Relaxed point defects in AgCu2KNa2P2 (P2/c)

Each is one defect in a periodic cell, named by the atoms that it adds and removes. Nearby atoms may have rearranged, and its site needn't be the most stable one. Unless it was free, the lattice is the bulk crystal's, which may come from another functional.

One Cu vacancy (Ag8Cu15K8Na16P16, net moment 0.7 μB), relaxed in r2SCAN:
63
Lattice="-14.5115 0 -0.0096 10.4748 5.4672 8.3157 -20.9497 0 -16.6315" pbc="T T T"
Na -20.304 1.372 -13.918
Na -27.567 1.347 -13.82
Ag -22.968 0 -12.478
Ag -15.712 0 -12.474
P -24.877 1.524 -12.451
P -17.618 1.523 -12.45
K -20.366 1.341 -10.424
K -13.095 1.368 -10.378
Cu -23.992 1.488 -10.398
Cu -16.725 1.52 -10.396
Na -22.305 4.102 -9.666
Na -15.06 4.131 -9.656
Ag -17.732 0.008 -8.318
P -23.105 1.473 -8.348
P -15.829 1.538 -8.342
Cu -17.731 2.734 -8.321
Cu -10.475 2.734 -8.316
P -19.633 3.929 -8.299
P -12.356 3.994 -8.293
Ag -17.729 5.459 -8.323
Na -20.401 1.336 -6.985
Na -13.156 1.365 -6.975
K -22.366 4.099 -6.263
Cu -18.736 3.947 -6.245
Cu -11.47 3.979 -6.243
K -15.095 4.127 -6.217
Na -9.844 1.335 -5.522
Na -17.084 1.356 -5.495
Ag -12.493 0 -4.163
Ag -5.237 0 -4.158
Cu -5.235 2.734 -4.156
P -17.843 3.945 -4.191
P -10.584 3.943 -4.19
P -14.394 1.541 -4.093
P -7.14 1.523 -4.137
Cu -12.488 2.74 -4.149
Na -7.894 4.12 -2.821
Na -15.157 4.095 -2.724
K -9.848 1.351 -2.097
Cu -13.415 1.456 -2.072
Cu -6.245 1.512 -2.083
K -2.594 1.403 -2.03
Na -11.879 4.049 -1.339
Na -4.602 4.146 -1.326
P -12.495 1.393 -0.08
Ag -14.455 0.015 -0.013
P -5.356 1.521 -0.028
Cu -7.256 2.734 -0.005
P -9.156 3.947 0.019
Ag -0.056 5.452 0.004
P -2.017 4.075 0.071
Na -9.909 1.322 1.317
Na -2.632 1.418 1.329
K -11.917 4.065 2.021
Cu -8.266 3.956 2.073
Cu -1.096 4.011 2.062
K -4.664 4.117 2.088
Cu -2.023 2.727 4.139
P -7.372 3.944 4.128
P -0.118 3.926 4.084
Cu 5.235 2.734 4.156
Na -4.667 4.133 5.512
Na 2.572 4.111 5.485
